Relaxed crystal structures

RbNdTe4 (P4/nbm), relaxed in PBE:
{"group": "P4/nbm", "origin": 2, "cell": {"a": 6.972, "c": 9.321}, "sites": [["Rb", "2a", 0.25, 0.25, 0], ["Nd", "2b", 0.25, 0.25, 0.5], ["Te", "8m", 0.6064, 0.3936, 0.2953]]}

RbPt2Te3 (R-3m), relaxed in PBE:
{"group": "R-3m", "cell": {"a": 8.089, "c": 21.085}, "sites": [["Pt", "3a", 0, 0, 0], ["Pt", "9e", 0.5, 0, 0], ["Te", "18h", 0.1713, 0.3426, 0.0613], ["Rb", "6c", 0, 0, 0.208]]}

RbAgHfTe3 (Cmcm), relaxed in PBE:
{"group": "Cmcm", "cell": {"a": 4.232, "b": 16.597, "c": 11.22}, "sites": [["Rb", "4c", 0, 0.7555, 0.25], ["Hf", "4a", 0, 0, 0], ["Ag", "4c", 0, 0.458, 0.25], ["Te", "8f", 0, 0.3787, 0.0352], ["Te", "4c", 0, 0.067, 0.25]]}

RbCuHfTe3 (Cmcm), no spin, relaxed in PBE:
{"group": "Cmcm", "cell": {"a": 4.147, "b": 16.722, "c": 10.934}, "sites": [["Rb", "4c", 0, 0.7508, 0.25], ["Hf", "4a", 0, 0, 0], ["Cu", "4c", 0, 0.4699, 0.25], ["Te", "8f", 0, 0.3822, 0.0529], ["Te", "4c", 0, 0.0658, 0.25]]}

RbIrTe2 (R-3m), relaxed in PBE:
{"group": "R-3m", "cell": {"a": 4.175, "c": 23.944}, "sites": [["Rb", "3a", 0, 0, 0], ["Ir", "3b", 0, 0, 0.5], ["Te", "6c", 0, 0, 0.2193]]}

RbLuTe2 (R-3m), relaxed in PBE:
{"group": "R-3m", "cell": {"a": 4.463, "c": 25.618}, "sites": [["Rb", "3a", 0, 0, 0], ["Lu", "3b", 0, 0, 0.5], ["Te", "6c", 0, 0, 0.2319]]}

RbBiTe2 (R-3m), relaxed in PBE:
{"group": "R-3m", "cell": {"a": 4.631, "c": 25.828}, "sites": [["Rb", "3a", 0, 0, 0], ["Bi", "3b", 0, 0, 0.5], ["Te", "6c", 0, 0, 0.2342]]}
